Relaxed structures: I41/amd Sn(110) on Pm-3n Mo3Si(110)

8 cells of Sn(110) on 3 of Mo3Si(110), with [1-1-1] along [1-11]; the film is strained by +0.7% and −4.5% in the plane and +1.8% along its normal. The learned potential PET-MAD placed the film on the substrate, for up to three pairs of terminations. DFT then relaxed up to 6 Å on each side of the interface, with the rest of the substrate held and the rest of the film rigid, and the same atoms of each slab alone.

The interface (Mo72Si24Sn48), relaxed in r2SCAN+rVV10:
144
Lattice="4.8845 6.9077 0 -9.7689 6.9077 0 0 0 38.4" pbc="T T F"
Si -2.437 3.529 6.787
Si 2.447 3.529 6.787
Si -4.877 6.836 6.783
Si 0.007 6.836 6.783
Si -2.437 10.437 6.787
Si -4.877 13.744 6.783
Mo -4.88 4.215 7.364
Mo 0.005 4.215 7.364
Mo -7.321 6.153 7.369
Mo -2.437 6.153 7.369
Mo 2.447 6.153 7.369
Mo -4.88 11.122 7.364
Mo -1.219 1.728 8.309
Mo 1.224 1.73 8.31
Mo -6.103 8.636 8.309
Mo -3.661 8.638 8.31
Mo -1.219 8.636 8.309
Mo 1.224 8.638 8.31
Mo -2.44 4.405 9.164
Mo 2.444 4.405 9.164
Mo -4.883 5.958 9.159
Mo 0.002 5.958 9.159
Mo -2.44 11.312 9.164
Mo -4.883 12.866 9.159
Si 0.002 3.447 9.989
Si -7.324 6.918 9.989
Si -2.439 6.918 9.989
Si 2.445 6.918 9.989
Si -4.882 10.354 9.989
Si 0.002 10.354 9.989
Mo 0.001 0.866 10.849
Mo -4.883 7.774 10.849
Mo 0.001 7.774 10.849
Mo -2.44 2.589 10.851
Mo -7.325 9.496 10.851
Mo -2.44 9.496 10.851
Mo -6.106 5.181 11.719
Mo -3.663 5.181 11.719
Mo -1.221 5.181 11.719
Mo 1.221 5.181 11.719
Mo 3.663 5.181 11.719
Mo -3.663 12.088 11.719
Mo 0 2.59 12.583
Mo -7.327 7.771 12.583
Mo -2.442 7.771 12.583
Mo 2.442 7.771 12.583
Mo -4.884 9.498 12.583
Mo 0 9.498 12.583
Si 0 0 13.446
Si -2.442 3.454 13.446
Si 2.442 3.454 13.446
Si -4.884 6.908 13.446
Si 0 6.908 13.446
Si -2.442 10.361 13.446
Mo -4.886 4.327 14.313
Mo -0.001 4.325 14.311
Mo -7.33 6.035 14.314
Mo -2.444 6.038 14.313
Mo 2.44 6.036 14.315
Mo -4.887 11.234 14.314
Mo -1.224 1.726 15.158
Mo 1.217 1.728 15.163
Mo -6.107 8.632 15.162
Mo -3.67 8.637 15.172
Mo -1.225 8.635 15.16
Mo 1.216 8.634 15.162
Mo -2.443 4.299 16.012
Mo 2.443 4.302 16.019
Mo -4.891 6.062 16.011
Mo -0.008 6.061 16.012
Mo -2.447 11.207 16.011
Mo -4.895 12.971 16.013
Si -0.008 3.43 16.878
Si -7.337 6.935 16.878
Si -2.447 6.934 16.885
Si 2.436 6.934 16.882
Si -4.894 10.335 16.896
Si -0.004 10.337 16.874
Mo -0.01 0.919 17.792
Mo -2.448 2.528 17.778
Mo -4.9 7.817 17.801
Mo -0.011 7.824 17.774
Mo -7.334 9.441 17.776
Mo -2.458 9.45 17.791
Mo -6.114 5.19 18.466
Mo -3.669 5.182 18.479
Mo -1.229 5.179 18.481
Mo 1.213 5.187 18.483
Mo 3.666 5.186 18.495
Mo -3.671 12.095 18.483
Mo 0.008 2.712 19.486
Mo 2.423 7.638 19.489
Mo -7.297 7.673 19.474
Mo -2.483 7.685 19.455
Mo -4.89 9.565 19.482
Mo -0.029 9.618 19.454
Sn -2.43 3.578 20.505
Sn 2.444 3.614 20.518
Sn -0.046 6.811 20.53
Sn -4.878 6.646 20.607
Sn -2.446 10.556 20.555
Sn -4.855 13.71 20.562
Sn -6.748 8.175 22.43
Sn 0.127 9.631 22.356
Sn -0.026 2.535 22.504
Sn 2.396 7.491 22.482
Sn -3.824 8.812 22.465
Sn -6.492 5.072 23.145
Sn -1.444 7.085 23.228
Sn 1.833 4.754 23.253
Sn -4.7 12.521 23.349
Sn -2.441 4.173 23.58
Sn 0.336 0.929 25.314
Sn -3.601 10.277 25.279
Sn -0.168 5.266 25.435
Sn -3.56 6.245 25.431
Sn -6.445 7.053 25.41
Sn 2.281 8.618 25.407
Sn -0.685 9.441 25.398
Sn -6.495 10.962 25.59
Sn 1.644 2.607 27.504
Sn -1.409 3.471 27.504
Sn -4.462 4.334 27.504
Sn 4.086 6.061 27.504
Sn 1.033 6.925 27.504
Sn -2.02 7.788 27.504
Sn -5.072 8.652 27.504
Sn -2.63 12.105 27.504
Sn -1.104 1.311 29.62
Sn 1.338 4.765 29.62
Sn -1.715 5.628 29.62
Sn -4.768 6.492 29.62
Sn -7.821 7.355 29.62
Sn 0.727 9.082 29.62
Sn -2.326 9.946 29.62
Sn -5.378 10.809 29.62
Sn 0.12 3.035 31.697
Sn -2.933 3.898 31.697
Sn -5.986 4.762 31.697
Sn 2.562 6.489 31.697
Sn -0.491 7.352 31.697
Sn -3.544 8.216 31.697
Sn -6.597 9.079 31.697
Sn -4.154 12.533 31.697

The strained slab of I41/amd Sn(110) alone (Sn48), relaxed in r2SCAN+rVV10:
48
Lattice="4.8845 6.9077 0 -9.7689 6.9077 0 0 0 24" pbc="T T F"
Sn -1.651 1.881 6.774
Sn 0.792 5.335 6.774
Sn -2.261 6.198 6.775
Sn -5.313 7.062 6.774
Sn -8.367 7.926 6.774
Sn 0.181 9.653 6.774
Sn -2.872 10.516 6.775
Sn -5.924 11.38 6.774
Sn 0.264 3.224 8.767
Sn -2.788 4.088 8.768
Sn -5.842 4.952 8.767
Sn 2.706 6.678 8.767
Sn -0.346 7.542 8.767
Sn -3.399 8.405 8.768
Sn -6.452 9.269 8.767
Sn -4.009 12.723 8.767
Sn -0.091 1.13 10.9
Sn 2.351 4.584 10.9
Sn -0.702 5.447 10.9
Sn -3.755 6.31 10.9
Sn -6.807 7.174 10.9
Sn 1.74 8.901 10.9
Sn -1.312 9.764 10.9
Sn -4.365 10.628 10.9
Sn 1.474 2.67 13.034
Sn -1.579 3.534 13.034
Sn -4.632 4.397 13.034
Sn 3.916 6.124 13.034
Sn 0.863 6.987 13.034
Sn -2.19 7.851 13.034
Sn -5.242 8.714 13.034
Sn -2.8 12.168 13.034
Sn -1.274 1.374 15.15
Sn 1.168 4.828 15.15
Sn -1.885 5.691 15.15
Sn -4.938 6.554 15.15
Sn -7.991 7.418 15.15
Sn 0.557 9.145 15.15
Sn -2.496 10.008 15.15
Sn -5.548 10.872 15.15
Sn -0.05 3.098 17.227
Sn -3.103 3.961 17.227
Sn -6.156 4.825 17.227
Sn 2.392 6.551 17.227
Sn -0.661 7.415 17.227
Sn -3.714 8.278 17.227
Sn -6.767 9.142 17.227
Sn -4.324 12.596 17.227

The interface (Mo72Si24Sn48), relaxed in r2SCAN+rVV10:
144
Lattice="4.8845 6.9077 0 -9.7689 6.9077 0 0 0 40.32" pbc="T T F"
Si -4.877 6.823 7.431
Si 0.007 6.823 7.431
Si -4.877 13.731 7.431
Mo -7.321 6.243 8.13
Mo -2.437 6.243 8.13
Mo 2.447 6.243 8.13
Mo -4.878 4.251 8.193
Mo 0.006 4.251 8.193
Mo -4.878 11.159 8.193
Mo -1.197 1.677 9.06
Mo -8.566 8.586 9.063
Mo -6.082 8.585 9.06
Mo -3.682 8.586 9.063
Mo -1.197 8.585 9.06
Mo 1.203 8.586 9.063
Mo -2.442 4.346 9.701
Mo 2.442 4.346 9.701
Mo -2.442 11.253 9.701
Mo -4.885 5.957 9.855
Mo 0 5.957 9.855
Mo -4.885 12.865 9.855
Si 0 3.431 10.701
Si -7.326 6.879 10.71
Si -2.441 6.879 10.71
Si 2.443 6.879 10.71
Si -4.884 10.339 10.701
Si 0 10.339 10.701
Mo -2.442 2.606 11.524
Mo -7.326 9.514 11.524
Mo -2.442 9.514 11.524
Mo 0 0.858 11.563
Mo -4.884 7.766 11.563
Mo 0 7.766 11.563
Mo -6.111 5.164 12.41
Mo -3.661 5.163 12.409
Mo -1.227 5.164 12.41
Mo 1.223 5.163 12.409
Mo -6.111 12.072 12.41
Mo -3.661 12.07 12.409
Mo 0 2.59 13.264
Mo -7.327 7.771 13.264
Mo -2.442 7.771 13.264
Mo 2.442 7.771 13.264
Mo -4.884 9.498 13.264
Mo 0 9.498 13.264
Si 0 0 14.127
Si -2.442 3.454 14.127
Si 2.442 3.454 14.127
Si -4.884 6.908 14.127
Si 0 6.908 14.127
Si -2.442 10.361 14.127
Mo -4.884 4.317 14.991
Mo 0 4.317 14.991
Mo -7.327 6.044 14.991
Mo -2.442 6.044 14.991
Mo 2.442 6.044 14.991
Mo -4.884 11.225 14.991
Mo -1.221 1.718 15.845
Mo -8.55 8.627 15.844
Mo -6.105 8.627 15.832
Mo -3.665 8.627 15.849
Mo -1.22 8.626 15.84
Mo 1.216 8.627 15.836
Mo -2.445 4.301 16.696
Mo 2.443 4.31 16.682
Mo -4.883 6.057 16.704
Mo -0.004 6.051 16.703
Mo -2.436 11.212 16.68
Mo -4.886 12.961 16.7
Si -0.011 3.414 17.567
Si -7.323 6.923 17.57
Si -2.434 6.912 17.577
Si 2.441 6.913 17.57
Si -4.891 10.312 17.565
Si 0.003 10.336 17.565
Mo -2.452 2.508 18.435
Mo -7.337 9.427 18.409
Mo -2.436 9.43 18.414
Mo -0.008 0.922 18.497
Mo -4.879 7.812 18.493
Mo 0.012 7.819 18.464
Mo -1.219 5.148 19.196
Mo 1.206 5.142 19.201
Mo -6.105 5.171 19.2
Mo -3.683 5.177 19.208
Mo -6.101 12.074 19.185
Mo -3.645 12.059 19.155
Mo -2.467 7.657 20.131
Mo -0.026 2.725 20.215
Mo 2.496 7.624 20.197
Mo -7.344 7.727 20.174
Mo -0.015 9.643 20.207
Mo -4.858 9.682 20.205
Si -2.499 3.473 20.788
Si -7.293 10.326 20.772
Si -2.41 10.356 20.785
Sn 0.013 6.909 21.225
Sn -4.986 6.932 21.302
Sn -4.786 13.601 21.256
Sn 2.451 5.524 22.533
Sn -2.525 5.737 22.479
Sn -1.72 1.958 22.825
Sn 1.412 2.01 22.868
Sn -0.636 9.599 22.928
Sn -4.16 10.569 22.876
Sn -7.242 5.597 24.431
Sn -2.606 8.241 24.636
Sn -0.614 4.2 24.722
Sn -4.296 4.74 24.75
Sn 4.505 6.625 24.749
Sn 0.954 7.307 24.741
Sn -5.764 8.821 24.765
Sn -5.385 11.147 26.636
Sn -1.243 1.869 26.678
Sn 1.512 5.055 26.722
Sn -1.769 6.096 26.697
Sn -7.958 7.83 26.742
Sn -2.374 10.399 26.661
Sn -4.779 6.867 26.79
Sn 0.655 9.505 26.763
Sn 0.115 3.438 28.825
Sn -2.938 4.301 28.825
Sn -5.991 5.165 28.825
Sn 2.557 6.892 28.825
Sn -0.496 7.755 28.825
Sn -3.549 8.619 28.825
Sn -6.601 9.482 28.825
Sn -4.159 12.936 28.825
Sn 0.419 1.278 30.941
Sn -2.633 2.142 30.941
Sn 2.861 4.732 30.941
Sn -0.191 5.596 30.941
Sn -3.244 6.459 30.941
Sn -6.297 7.322 30.941
Sn -0.802 9.913 30.941
Sn -3.855 10.776 30.941
Sn 1.643 3.002 33.018
Sn -1.409 3.866 33.018
Sn -4.462 4.729 33.018
Sn -7.515 5.593 33.018
Sn 4.085 6.456 33.018
Sn 1.033 7.319 33.018
Sn -2.02 8.183 33.018
Sn -5.073 9.046 33.018
